Relaxed crystal structures

LiYRuH6 (F-43m), relaxed in r2SCAN:
{"group": "F-43m", "cell": {"a": 6.844}, "sites": [["Li", "4a", 0, 0, 0], ["Y", "4b", 0.5, 0.5, 0.5], ["Ru", "4c", 0.25, 0.25, 0.25], ["H", "24g", 0.0032, 0.25, 0.25]]}

LiYO2 (I41/amd), relaxed in r2SCAN:
{"group": "I4_1/amd", "origin": 1, "cell": {"a": 4.427, "c": 10.421}, "sites": [["Y", "4a", 0, 0, 0], ["Li", "4b", 0, 0, 0.5], ["O", "8e", 0, 0, 0.2217]]}

Li2YIO6 (R-3), relaxed in r2SCAN:
{"group": "R-3", "cell": {"a": 5.137, "c": 15.163}, "sites": [["Li", "6c", 0, 0, 0.1992], ["Y", "3a", 0, 0, 0], ["I", "3b", 0, 0, 0.5], ["O", "18f", 0.0209, 0.3109, 0.5701]]}

Li2ScIO6 (R3), relaxed in r2SCAN:
{"group": "R3", "cell": {"a": 5.123, "c": 13.736}, "sites": [["I", "3a", 0, 0, 0], ["Sc", "3a", 0, 0, 0.5063], ["Li", "3a", 0, 0, 0.2945], ["Li", "3a", 0, 0, 0.7827], ["O", "9b", 0.0346, 0.3218, 0.0738], ["O", "9b", 0.6334, 0.9498, 0.5833]]}

Li2YReO6 (R3), relaxed in r2SCAN:
{"group": "R3", "cell": {"a": 5.243, "c": 14.086}, "sites": [["Re", "3a", 0, 0, 0.004], ["Y", "3a", 0, 0, 0.5131], ["Li", "3a", 0, 0, 0.2889], ["Li", "3a", 0, 0, 0.7999], ["O", "9b", 0.0185, 0.3069, 0.0718], ["O", "9b", 0.6109, 0.9548, 0.5839]]}

NaLiY2O4 (C2), relaxed in r2SCAN:
{"group": "C2", "cell": {"a": 6.389, "b": 6.396, "c": 6.053, "beta": 121.7}, "sites": [["Na", "2a", 0, 0, 0], ["Li", "2b", 0, 0.7292, 0.5], ["Y", "2a", 0, 0.5015, 0], ["Y", "2b", 0, 0.25, 0.5], ["O", "4c", 0.2152, 0.5098, 0.447], ["O", "4c", 0.2204, 0.2504, 0.9428]]}

NaLiY2O4 (C2), relaxed in PBEsol:
{"group": "C2", "cell": {"a": 6.358, "b": 6.361, "c": 6.031, "beta": 121.7}, "sites": [["Na", "2a", 0, 0, 0], ["Li", "2b", 0, 0.7346, 0.5], ["Y", "2a", 0, 0.5012, 0], ["Y", "2b", 0, 0.2501, 0.5], ["O", "4c", 0.2166, 0.5076, 0.4459], ["O", "4c", 0.2201, 0.2503, 0.9418]]}

LiY2AgO4 (C2), relaxed in r2SCAN:
{"group": "C2", "cell": {"a": 6.357, "b": 6.376, "c": 6.28, "beta": 120.14}, "sites": [["Ag", "2a", 0, 0, 0], ["Li", "2b", 0, 0.7234, 0.5], ["Y", "2a", 0, 0.5059, 0], ["Y", "2b", 0, 0.253, 0.5], ["O", "4c", 0.1991, 0.5176, 0.4233], ["O", "4c", 0.2085, 0.2528, 0.9224]]}

LiYO2 (P-4n2), relaxed in r2SCAN:
{"group": "P-4n2", "cell": {"a": 5.389, "c": 3.362}, "sites": [["Li", "2a", 0, 0, 0], ["Y", "2c", 0, 0.5, 0.25], ["O", "4f", 0.2969, 0.2031, 0.25]]}

LiCa2YO4 (Fmm2), relaxed in r2SCAN:
{"group": "Fmm2", "cell": {"a": 6.559, "b": 9.786, "c": 6.572}, "sites": [["Li", "4a", 0, 0, 0], ["Ca", "8b", 0.25, 0.25, 0.2224], ["Y", "4a", 0, 0, 0.4729], ["O", "8c", 0, 0.2296, 0.4726], ["O", "8d", 0.2408, 0, 0.2116]]}

Li2YInO4 (I-4m2), relaxed in r2SCAN:
{"group": "I-4m2", "cell": {"a": 4.4, "c": 9.669}, "sites": [["Li", "2a", 0, 0, 0], ["Li", "2c", 0, 0.5, 0.25], ["Y", "2b", 0, 0, 0.5], ["In", "2d", 0, 0.5, 0.75], ["O", "4e", 0, 0, 0.2608], ["O", "4f", 0, 0.5, 0.5247]]}

Li2YInO4 (Imm2), relaxed in r2SCAN:
{"group": "Imm2", "cell": {"a": 4.436, "b": 4.355, "c": 9.704}, "sites": [["Li", "2a", 0, 0, 0.025], ["Li", "2b", 0, 0.5, 0.2413], ["Y", "2a", 0, 0, 0.4986], ["In", "2b", 0, 0.5, 0.7551], ["O", "2a", 0, 0, 0.2592], ["O", "2a", 0, 0, 0.7366], ["O", "2b", 0, 0.5, 0.5313], ["O", "2b", 0, 0.5, 0.9807]]}
